Relaxed structures: Pnma IrGe(011) on I4/mmm KAgO(110)

2 cells of IrGe(011) on 2 of KAgO(110), with [100] along [001]; the film is strained by −2.8% and −3.9% in the plane and +4.0% along its normal. The learned potential PET-MAD placed the film on the substrate, for up to three pairs of terminations. DFT then relaxed up to 6 Å on each side of the interface, with the rest of the substrate held and the rest of the film rigid, and the same atoms of each slab alone.

The interface (24 Ag, 32 Ge, 32 Ir, 24 K and 24 O atoms), relaxed in r2SCAN+rVV10:
136
Lattice="5.4058 0 0 0 13.8209 0 0 0 46.08" pbc="T T F"
K 0.003 2.284 7.084
K 2.707 4.626 7.087
K 2.706 9.194 7.084
K 0.004 11.537 7.087
O 2.706 2.049 7.367
O 0.004 4.86 7.364
Ag 0.001 6.909 7.358
O 0.003 8.96 7.367
O 2.707 11.771 7.364
Ag 2.704 13.819 7.358
Ag 2.705 2.085 9.415
Ag 0.003 4.83 9.413
Ag 0.002 8.995 9.415
Ag 2.706 11.74 9.413
Ag 2.703 0 11.48
O 2.703 2.047 11.46
O 0 4.864 11.46
Ag 0 6.91 11.48
O 0 8.957 11.46
O 2.703 11.774 11.46
K 0 2.214 11.627
K 2.703 4.697 11.627
K 2.703 9.124 11.627
K 0 11.607 11.627
K 2.703 2.214 14.11
K 0 4.697 14.11
K 0 9.124 14.11
K 2.703 11.607 14.11
Ag 0 0 14.257
O 0 2.047 14.277
O 2.703 4.864 14.277
Ag 2.703 6.91 14.257
O 2.703 8.957 14.277
O 0 11.774 14.277
Ag 0 2.067 16.324
Ag 2.703 4.843 16.324
Ag 2.703 8.977 16.324
Ag 0 11.754 16.324
Ag 0 0 18.391
O 0 2.047 18.37
O 2.703 4.864 18.37
Ag 2.703 6.91 18.391
O 2.703 8.957 18.37
O 0 11.774 18.37
K 2.703 2.214 18.537
K 0 4.697 18.537
K 0 9.124 18.537
K 2.703 11.607 18.537
K 2.57 9.144 20.933
K 2.986 4.655 21.019
O 5.366 8.878 21.001
K 5.229 11.566 21.02
K 0.052 2.178 21.084
Ag 0.182 6.814 21.194
O 2.767 2.018 21.301
O 2.519 11.739 21.357
Ag 2.641 13.787 21.37
O 0.33 4.784 21.466
Ag 4.805 8.783 22.954
Ag 2.54 2.136 23.358
Ag 2.083 11.612 23.377
Ag 0.952 4.785 23.46
K 1.727 7.808 24.638
O 4.243 8.133 24.72
Ag 1.92 13.798 25.113
K 4.459 11.782 25.447
O 2.407 2.03 25.462
K 5.105 2.426 25.543
O 1.428 5.224 25.468
K 4.153 5.74 25.513
O 1.659 11.686 25.463
Ag 4.835 8.957 26.556
Ge 2.395 1.77 27.346
Ge 1.544 5.09 27.297
Ge 1.653 11.945 27.366
Ge 2.353 8.587 27.621
Ir 0.609 0.214 28.193
Ir 3.365 13.553 28.323
Ir 3.404 3.721 28.364
Ir 0.559 7.075 28.382
Ir 0.671 3.165 28.54
Ir 3.412 10.611 28.465
Ir 3.275 6.552 28.586
Ir 0.67 10.102 28.646
Ge 4.38 1.669 29.499
Ge 5.027 12.133 29.524
Ge 5.062 5.144 29.585
Ge 4.343 8.562 29.608
Ge 1.755 0.021 30.382
Ge 2.275 3.461 30.509
Ge 1.693 6.894 30.55
Ge 2.289 10.381 30.604
Ir 0.622 1.928 31.479
Ir 3.373 5.4 31.529
Ir 0.61 8.858 31.526
Ir 3.37 12.36 31.522
Ir 3.33 1.526 31.753
Ir 0.661 4.966 31.835
Ir 3.318 8.45 31.85
Ir 0.652 11.955 31.76
Ge 5.024 0.063 32.808
Ge 4.369 3.473 32.801
Ge 5.028 6.947 32.808
Ge 4.394 10.433 32.797
Ge 1.663 1.79 33.762
Ge 2.324 5.243 33.763
Ge 1.663 8.701 33.762
Ge 2.324 12.154 33.763
Ir 3.371 0.318 34.728
Ir 0.615 3.777 34.726
Ir 3.371 7.228 34.728
Ir 0.615 10.688 34.726
Ir 3.317 3.338 35.035
Ir 0.67 6.795 35.032
Ir 3.317 10.249 35.035
Ir 0.67 13.706 35.032
Ge 4.99 1.847 36.035
Ge 4.403 5.302 36.039
Ge 4.99 8.758 36.035
Ge 4.403 12.212 36.039
Ge 2.345 0.182 36.974
Ge 1.642 3.642 36.974
Ge 2.345 7.093 36.974
Ge 1.642 10.552 36.974
Ir 3.368 2.196 37.991
Ir 0.616 5.654 37.992
Ir 3.368 9.106 37.991
Ir 0.616 12.564 37.992
Ir 0.694 1.632 38.185
Ir 3.294 5.087 38.193
Ir 0.694 8.543 38.185
Ir 3.294 11.998 38.193
Ge 4.248 0.214 39.014
Ge 5.142 3.666 39.005
Ge 4.248 7.124 39.014
Ge 5.142 10.576 39.005

The strained slab of Pnma IrGe(011) alone (32 Ge and 32 Ir atoms), relaxed in r2SCAN+rVV10:
64
Lattice="5.4058 0 0 0 13.8209 0 0 0 25.6" pbc="T T F"
Ge 2.41 1.529 6.988
Ge 1.596 4.984 6.988
Ge 2.41 8.439 6.988
Ge 1.596 11.895 6.988
Ir 0.567 0.107 7.851
Ir 3.44 3.562 7.851
Ir 0.567 7.017 7.851
Ir 3.44 10.472 7.851
Ir 0.715 3.014 8.123
Ir 3.292 6.469 8.122
Ir 0.715 9.924 8.122
Ir 3.292 13.379 8.122
Ge 4.36 1.577 9.072
Ge 5.052 5.032 9.072
Ge 4.36 8.487 9.072
Ge 5.052 11.943 9.072
Ge 2.33 3.408 10.031
Ge 1.677 6.863 10.031
Ge 2.33 10.319 10.031
Ge 1.677 13.774 10.031
Ir 0.626 1.924 11.049
Ir 0.626 8.834 11.049
Ir 3.38 5.378 11.051
Ir 3.38 12.289 11.051
Ir 3.337 1.491 11.321
Ir 0.669 4.946 11.321
Ir 3.337 8.401 11.321
Ir 0.669 11.857 11.321
Ge 5.035 0.002 12.325
Ge 4.377 3.457 12.326
Ge 5.035 6.913 12.325
Ge 4.377 10.368 12.326
Ge 1.673 1.726 13.283
Ge 2.334 5.179 13.285
Ge 1.673 8.637 13.283
Ge 2.334 12.09 13.285
Ir 3.381 0.254 14.25
Ir 0.625 3.713 14.248
Ir 3.381 7.164 14.25
Ir 0.625 10.624 14.248
Ir 3.327 3.274 14.557
Ir 0.68 6.731 14.554
Ir 3.327 10.185 14.557
Ir 0.68 13.642 14.554
Ge 5 1.783 15.557
Ge 4.413 5.238 15.561
Ge 5 8.693 15.557
Ge 4.413 12.148 15.561
Ge 2.355 0.118 16.496
Ge 1.652 3.578 16.495
Ge 2.355 7.029 16.496
Ge 1.652 10.488 16.495
Ir 3.379 2.131 17.513
Ir 0.626 5.59 17.513
Ir 3.379 9.042 17.513
Ir 0.626 12.5 17.513
Ir 0.704 1.568 17.707
Ir 3.304 5.023 17.715
Ir 0.704 8.479 17.707
Ir 3.304 11.934 17.715
Ge 4.259 0.15 18.536
Ge 5.152 3.602 18.527
Ge 4.259 7.06 18.536
Ge 5.152 10.512 18.527
